Relaxed crystal structures

Sb3Te4 (R-3m), no spin, relaxed in r2SCAN+rVV10:
{"group": "R-3m", "cell": {"a": 4.455, "c": 39.072}, "sites": [["Sb", "3a", 0, 0, 0], ["Sb", "6c", 0, 0, 0.4267], ["Te", "6c", 0, 0, 0.1338], ["Te", "6c", 0, 0, 0.2889]]}

Bi3InTe4 (R-3m), relaxed in r2SCAN+rVV10:
{"group": "R-3m", "cell": {"a": 4.39, "c": 96.221}, "sites": [["Bi", "6c", 0, 0, 0.342], ["Te", "6c", 0, 0, 0.0358], ["Bi", "6c", 0, 0, 0.7207], ["Te", "6c", 0, 0, 0.4084], ["In", "6c", 0, 0, 0.094], ["Te", "6c", 0, 0, 0.7791], ["Bi", "6c", 0, 0, 0.4673], ["Te", "6c", 0, 0, 0.1518]]}

Bi3InTe4 (R-3m), relaxed in vdW-DF3-opt2:
{"group": "R-3m", "cell": {"a": 4.423, "c": 95.014}, "sites": [["Bi", "6c", 0, 0, 0.3423], ["Te", "6c", 0, 0, 0.035], ["Bi", "6c", 0, 0, 0.7204], ["Te", "6c", 0, 0, 0.4081], ["In", "6c", 0, 0, 0.0942], ["Te", "6c", 0, 0, 0.7798], ["Bi", "6c", 0, 0, 0.4681], ["Te", "6c", 0, 0, 0.1531]]}
